Relaxed crystal structures

Ti5Te4 (I4/m), relaxed in r2SCAN:
{"group": "I4/m", "cell": {"a": 10.3, "c": 3.932}, "sites": [["Ti", "2a", 0, 0, 0], ["Ti", "8h", 0.3185, 0.3928, 0], ["Te", "8h", 0.0683, 0.2724, 0]]}

Ti5Cu4 (I4/mmm), relaxed in r2SCAN:
{"group": "I4/mmm", "cell": {"a": 3.088, "c": 27.281}, "sites": [["Ti", "2a", 0, 0, 0], ["Ti", "4e", 0, 0, 0.4347], ["Ti", "4e", 0, 0, 0.2184], ["Cu", "4e", 0, 0, 0.1182], ["Cu", "4e", 0, 0, 0.3348]]}

Ti5Au4 (C2/m), relaxed in r2SCAN:
{"group": "C2/m", "cell": {"a": 29.559, "b": 3.218, "c": 6.475, "beta": 96.35}, "sites": [["Ti", "4i", 0.0003, 0, 0.2232], ["Ti", "4i", 0.1132, 0, 0.3138], ["Ti", "4i", 0.1136, 0, 0.7986], ["Ti", "4i", 0.3284, 0, 0.4151], ["Ti", "4i", 0.3304, 0, 0.9149], ["Au", "4i", 0.2192, 0, 0.8622], ["Au", "4i", 0.2198, 0, 0.357], ["Au", "4i", 0.4353, 0, 0.9697], ["Au", "4i", 0.4455, 0, 0.471]]}

Ti5Au4 (P4/nmm), relaxed in r2SCAN:
{"group": "P4/nmm", "origin": 2, "cell": {"a": 3.303, "c": 27.871}, "sites": [["Au", "2c", 0.25, 0.25, 0.0308], ["Ti", "2c", 0.25, 0.25, 0.9192], ["Ti", "2c", 0.25, 0.25, 0.1381], ["Au", "2c", 0.25, 0.25, 0.8051], ["Ti", "2c", 0.25, 0.25, 0.2517], ["Ti", "2c", 0.25, 0.25, 0.691], ["Au", "2c", 0.25, 0.25, 0.359], ["Au", "2c", 0.25, 0.25, 0.5794], ["Ti", "2c", 0.25, 0.25, 0.4703]]}

Ti5Ag4 (P4/nmm), relaxed in r2SCAN:
{"group": "P4/nmm", "origin": 2, "cell": {"a": 2.904, "c": 36.515}, "sites": [["Ag", "2c", 0.25, 0.25, 0.0284], ["Ti", "2c", 0.25, 0.25, 0.9144], ["Ti", "2c", 0.25, 0.25, 0.1372], ["Ag", "2c", 0.25, 0.25, 0.8058], ["Ti", "2c", 0.25, 0.25, 0.2514], ["Ti", "2c", 0.25, 0.25, 0.697], ["Ag", "2c", 0.25, 0.25, 0.3601], ["Ag", "2c", 0.25, 0.25, 0.583], ["Ti", "2c", 0.25, 0.25, 0.4742]]}

Ti5Hg4 (P4/nmm), relaxed in r2SCAN:
{"group": "P4/nmm", "origin": 2, "cell": {"a": 2.932, "c": 39.174}, "sites": [["Hg", "2c", 0.25, 0.25, 0.0317], ["Ti", "2c", 0.25, 0.25, 0.9124], ["Ti", "2c", 0.25, 0.25, 0.1371], ["Hg", "2c", 0.25, 0.25, 0.8069], ["Ti", "2c", 0.25, 0.25, 0.2492], ["Ti", "2c", 0.25, 0.25, 0.7013], ["Hg", "2c", 0.25, 0.25, 0.3546], ["Hg", "2c", 0.25, 0.25, 0.5819], ["Ti", "2c", 0.25, 0.25, 0.4737]]}

Ti5Hg4 (I4/mmm), relaxed in r2SCAN:
{"group": "I4/mmm", "cell": {"a": 2.965, "c": 38.111}, "sites": [["Ti", "2a", 0, 0, 0], ["Ti", "4e", 0, 0, 0.1108], ["Ti", "4e", 0, 0, 0.339], ["Hg", "4e", 0, 0, 0.4455], ["Hg", "4e", 0, 0, 0.2178]]}

Ti5Au4 (I4/mmm), relaxed in r2SCAN:
{"group": "I4/mmm", "cell": {"a": 3.346, "c": 27.377}, "sites": [["Ti", "2a", 0, 0, 0], ["Ti", "4e", 0, 0, 0.4407], ["Ti", "4e", 0, 0, 0.2198], ["Au", "4e", 0, 0, 0.1086], ["Au", "4e", 0, 0, 0.3299]]}

Ti5Ag4 (I4/mmm), relaxed in r2SCAN:
{"group": "I4/mmm", "cell": {"a": 2.895, "c": 36.811}, "sites": [["Ti", "2a", 0, 0, 0], ["Ti", "4e", 0, 0, 0.4462], ["Ti", "4e", 0, 0, 0.2243], ["Ag", "4e", 0, 0, 0.1106], ["Ag", "4e", 0, 0, 0.3328]]}

Ti5Ag4 (P3m1), relaxed in r2SCAN:
{"group": "P3m1", "cell": {"a": 2.923, "c": 21.049}, "sites": [["Ti", "1a", 0, 0, 0], ["Ti", "1b", "1/3", "2/3", 0.1059], ["Ti", "1a", 0, 0, 0.2182], ["Ti", "1b", "1/3", "2/3", 0.3304], ["Ti", "1a", 0, 0, 0.4363], ["Ag", "1b", "1/3", "2/3", 0.5483], ["Ag", "1c", "2/3", "1/3", 0.6616], ["Ag", "1a", 0, 0, 0.7741], ["Ag", "1b", "1/3", "2/3", 0.8879]]}
